Relaxed structures from a DFT study of Ru(CO)2 adsorbed on Al-terminated RuAl(100)

They can include metastable forms and reference structures, such as a clean host or a free molecule. Learned potentials proposed many of the starting structures, and made any amorphous part.

A slab (Al48C2O2Ru37), relaxed in rev-vdW-DF2 with the first 48 atoms held:
89
Lattice="10.7907 0 0 -4.1503 9.9606 0 0 0 25" pbc="T T F"
Al 0 0 6
Al 4.15 0.83 6
Al 8.3 1.66 6
Al 1.66 2.49 6
Al 5.81 3.32 6
Al -0.83 4.15 6
Al 3.32 4.98 6
Al 7.471 5.81 6
Al 0.83 6.64 6
Al 4.98 7.471 6
Al -1.66 8.3 6
Al 2.49 9.131 6
Ru 2.075 0.415 7.496
Ru 6.225 1.245 7.496
Ru -0.415 2.075 7.496
Ru 3.735 2.905 7.496
Ru 7.886 3.735 7.496
Ru 1.245 4.565 7.496
Ru 5.395 5.395 7.496
Ru -1.245 6.225 7.496
Ru 2.905 7.056 7.496
Ru 7.055 7.886 7.496
Ru 0.415 8.716 7.496
Ru 4.565 9.546 7.496
Al 0 0 8.993
Al 4.15 0.83 8.993
Al 8.3 1.66 8.993
Al 1.66 2.49 8.993
Al 5.81 3.32 8.993
Al -0.83 4.15 8.993
Al 3.32 4.98 8.993
Al 7.471 5.81 8.993
Al 0.83 6.64 8.993
Al 4.98 7.471 8.993
Al -1.66 8.3 8.993
Al 2.49 9.131 8.993
Ru 2.075 0.415 10.489
Ru 6.225 1.245 10.489
Ru -0.415 2.075 10.489
Ru 3.735 2.905 10.489
Ru 7.886 3.735 10.489
Ru 1.245 4.565 10.489
Ru 5.395 5.395 10.489
Ru -1.245 6.225 10.489
Ru 2.905 7.056 10.489
Ru 7.055 7.886 10.489
Ru 0.415 8.716 10.489
Ru 4.565 9.546 10.489
Al 4.141 0.827 11.979
Al 8.295 1.672 11.977
Al 1.663 2.488 11.973
Al 5.811 3.333 11.981
Al -0.835 4.152 11.974
Al 3.325 4.978 11.974
Al 7.47 5.798 11.981
Al 0.827 6.643 11.973
Al 4.986 7.458 11.977
Al -1.651 8.304 11.979
Al 2.478 9.132 11.976
Al -4.138 9.959 11.976
Ru 4.565 9.546 13.414
Ru 6.224 1.243 13.51
Ru -0.417 2.066 13.502
Ru 3.73 2.907 13.536
Ru 1.245 4.565 13.534
Ru -1.24 6.223 13.536
Ru 2.908 7.065 13.501
Ru 7.057 7.887 13.51
Ru 2.055 0.41 13.556
Ru 7.888 3.71 13.564
Ru 5.392 5.42 13.564
Ru 0.435 8.721 13.555
Al 4.155 0.832 14.8
Al 1.641 2.483 14.799
Al 5.807 3.321 14.802
Al -0.83 4.133 14.8
Al 3.32 4.998 14.8
Al 7.473 5.809 14.802
Al 0.849 6.647 14.799
Al -1.665 8.299 14.8
Al 8.309 1.622 14.909
Al 4.972 7.508 14.909
Al 2.549 9.145 14.91
Al 6.579 9.946 14.909
Ru 4.561 9.545 16.389
C 8.432 1.089 17.518
C 4.812 8.034 17.517
O 8.277 1.967 18.274
O 4.94 7.151 18.272

A slab (Al48C2O2Ru37), relaxed in rev-vdW-DF2 with the first 48 atoms held:
89
Lattice="10.7907 0 0 -4.1503 9.9606 0 0 0 25" pbc="T T F"
Al 0 0 6
Al 4.15 0.83 6
Al 8.3 1.66 6
Al 1.66 2.49 6
Al 5.81 3.32 6
Al -0.83 4.15 6
Al 3.32 4.98 6
Al 7.471 5.81 6
Al 0.83 6.64 6
Al 4.98 7.471 6
Al -1.66 8.3 6
Al 2.49 9.131 6
Ru 2.075 0.415 7.496
Ru 6.225 1.245 7.496
Ru -0.415 2.075 7.496
Ru 3.735 2.905 7.496
Ru 7.886 3.735 7.496
Ru 1.245 4.565 7.496
Ru 5.395 5.395 7.496
Ru -1.245 6.225 7.496
Ru 2.905 7.056 7.496
Ru 7.055 7.886 7.496
Ru 0.415 8.716 7.496
Ru 4.565 9.546 7.496
Al 0 0 8.993
Al 4.15 0.83 8.993
Al 8.3 1.66 8.993
Al 1.66 2.49 8.993
Al 5.81 3.32 8.993
Al -0.83 4.15 8.993
Al 3.32 4.98 8.993
Al 7.471 5.81 8.993
Al 0.83 6.64 8.993
Al 4.98 7.471 8.993
Al -1.66 8.3 8.993
Al 2.49 9.131 8.993
Ru 2.075 0.415 10.489
Ru 6.225 1.245 10.489
Ru -0.415 2.075 10.489
Ru 3.735 2.905 10.489
Ru 7.886 3.735 10.489
Ru 1.245 4.565 10.489
Ru 5.395 5.395 10.489
Ru -1.245 6.225 10.489
Ru 2.905 7.056 10.489
Ru 7.055 7.886 10.489
Ru 0.415 8.716 10.489
Ru 4.565 9.546 10.489
Al 0.013 0 11.977
Al 4.138 0.825 11.981
Al 8.295 1.671 11.976
Al 1.664 2.486 11.974
Al 5.81 3.33 11.979
Al -0.833 4.152 11.973
Al 3.323 4.979 11.973
Al 7.471 5.8 11.979
Al 0.826 6.644 11.974
Al 4.986 7.46 11.976
Al -1.648 8.306 11.981
Al 2.477 9.131 11.977
Ru 4.565 9.546 13.414
Ru 6.227 1.247 13.51
Ru -0.422 2.069 13.502
Ru 3.732 2.909 13.536
Ru 1.245 4.565 13.534
Ru -1.241 6.222 13.536
Ru 2.913 7.061 13.502
Ru 7.054 7.883 13.51
Ru 2.051 0.408 13.564
Ru 7.888 3.715 13.556
Ru 5.392 5.415 13.556
Ru 0.439 8.723 13.564
Al 4.149 0.833 14.802
Al 1.644 2.484 14.8
Al 5.811 3.315 14.8
Al -0.829 4.13 14.799
Al 3.319 5.001 14.799
Al 7.47 5.815 14.8
Al 0.846 6.647 14.8
Al -1.658 8.298 14.802
Al 8.311 1.599 14.91
Al 4.97 7.531 14.91
Al 2.528 9.137 14.909
Al 6.602 9.953 14.909
Ru 4.566 9.544 16.39
C 3.071 9.216 17.518
C 6.062 9.866 17.518
O 0.292 0.102 18.274
O 2.202 9.013 18.273

A slab (Al48C2O2Ru37), relaxed in rev-vdW-DF2 with the first 48 atoms held:
89
Lattice="10.7907 0 0 -4.1503 9.9606 0 0 0 25" pbc="T T F"
Al 0 0 6
Al 4.15 0.83 6
Al 8.3 1.66 6
Al 1.66 2.49 6
Al 5.81 3.32 6
Al -0.83 4.15 6
Al 3.32 4.98 6
Al 7.471 5.81 6
Al 0.83 6.64 6
Al 4.98 7.471 6
Al -1.66 8.3 6
Al 2.49 9.131 6
Ru 2.075 0.415 7.496
Ru 6.225 1.245 7.496
Ru -0.415 2.075 7.496
Ru 3.735 2.905 7.496
Ru 7.886 3.735 7.496
Ru 1.245 4.565 7.496
Ru 5.395 5.395 7.496
Ru -1.245 6.225 7.496
Ru 2.905 7.056 7.496
Ru 7.055 7.886 7.496
Ru 0.415 8.716 7.496
Ru 4.565 9.546 7.496
Al 0 0 8.993
Al 4.15 0.83 8.993
Al 8.3 1.66 8.993
Al 1.66 2.49 8.993
Al 5.81 3.32 8.993
Al -0.83 4.15 8.993
Al 3.32 4.98 8.993
Al 7.471 5.81 8.993
Al 0.83 6.64 8.993
Al 4.98 7.471 8.993
Al -1.66 8.3 8.993
Al 2.49 9.131 8.993
Ru 2.075 0.415 10.489
Ru 6.225 1.245 10.489
Ru -0.415 2.075 10.489
Ru 3.735 2.905 10.489
Ru 7.886 3.735 10.489
Ru 1.245 4.565 10.489
Ru 5.395 5.395 10.489
Ru -1.245 6.225 10.489
Ru 2.905 7.056 10.489
Ru 7.055 7.886 10.489
Ru 0.415 8.716 10.489
Ru 4.565 9.546 10.489
Al -0.838 4.139 11.945
Al 4.148 0.816 11.991
Al 8.3 1.66 11.957
Al 1.675 2.463 11.96
Al 5.797 3.34 11.965
Al 3.326 4.998 11.98
Al 7.44 5.814 11.96
Al 0.835 6.648 11.976
Al 4.968 7.463 11.991
Al -1.646 8.313 11.98
Al 2.492 9.133 11.984
Al -4.127 9.956 11.966
Ru 6.21 1.275 13.498
Ru -0.409 2.074 13.507
Ru 3.732 2.904 13.546
Ru 7.881 3.74 13.507
Ru 1.24 4.528 13.47
Ru -1.278 6.206 13.47
Ru 7.056 7.882 13.546
Ru 4.599 9.543 13.498
Ru 2.104 0.407 13.563
Ru 5.377 5.419 13.562
Ru 2.872 7.088 13.577
Ru 0.458 8.698 13.577
Al 0.015 0.008 14.786
Al 8.299 1.658 14.759
Al 1.658 2.478 14.797
Al 5.812 3.337 14.786
Al -0.839 4.137 14.772
Al 3.284 4.987 14.786
Al 7.46 5.804 14.796
Al 0.731 6.492 14.797
Al -1.64 8.27 14.786
Al 2.599 9.293 14.849
Al 4.165 0.86 14.917
Al 5.002 7.495 14.917
Ru 1.688 7.928 16.524
O 4.359 0.593 16.904
O 4.68 7.573 16.903
C 3.456 7.605 16.985
C 0.71 9.436 16.985
